Relaxed point defects in ScBaAgTe3 (Cmcm)

Each is one defect in a periodic cell, named by the atoms that it adds and removes. Nearby atoms may have rearranged, and its site needn't be the most stable one. Unless it was free, the lattice is the bulk crystal's, which may come from another functional.

One Ag vacancy (Ag9Ba10Sc10Te30), relaxed in r2SCAN+rVV10:
59
Lattice="0 0 11.1485 -11.0387 -7.3853 0 22.0774 0 0" pbc="T T T"
Sc -6.632 -7.384 0.009
Sc 6.632 -7.384 0.009
Sc 11.039 -7.369 0.003
Sc 8.852 -0.027 0.024
Sc 13.226 -0.027 0.024
Te -2.194 -1.992 0.47
Te 2.194 -1.992 0.47
Te 6.579 -1.989 0.485
Te 15.499 -1.989 0.485
Te 11.039 -1.935 0.515
Te -2.054 -6.418 2.787
Te 2.054 -6.418 2.787
Te -6.667 -6.234 2.787
Te 6.667 -6.234 2.787
Te 11.039 -6.212 2.787
Ba -4.354 -3.69 2.787
Ba 4.354 -3.69 2.787
Ba 0 -3.632 2.787
Ba 8.85 -3.462 2.787
Ba 13.228 -3.462 2.787
Ag 2.177 -0.523 2.787
Ag 19.9 -0.523 2.787
Ag 6.62 -0.448 2.787
Ag 15.458 -0.448 2.787
Te -2.194 -1.992 5.104
Te 2.194 -1.992 5.104
Te 6.579 -1.989 5.089
Te 15.499 -1.989 5.089
Te 11.039 -1.935 5.06
Sc 8.852 -0.027 5.55
Sc 13.226 -0.027 5.55
Sc -6.632 -7.384 5.565
Sc 6.632 -7.384 5.565
Sc 11.039 -7.369 5.572
Te -4.412 -5.401 6.037
Te 4.412 -5.401 6.037
Te 8.833 -5.385 6.039
Te 13.245 -5.385 6.039
Te 0 -5.397 6.056
Ag -4.44 -6.869 8.361
Ag 0 -6.896 8.361
Ag 4.44 -6.869 8.361
Ag -8.852 -6.846 8.361
Ag 8.852 -6.846 8.361
Ba -2.205 -3.829 8.361
Ba 2.205 -3.829 8.361
Ba 6.616 -3.801 8.361
Ba 15.461 -3.801 8.361
Ba 11.039 -3.728 8.361
Te 0 -1.135 8.361
Te 4.392 -1.127 8.361
Te 8.808 -1.126 8.361
Te 13.27 -1.126 8.361
Te 17.685 -1.127 8.361
Te -4.412 -5.401 10.686
Te 0 -5.397 10.667
Te 4.412 -5.401 10.686
Te 8.833 -5.385 10.684
Te 13.245 -5.385 10.684
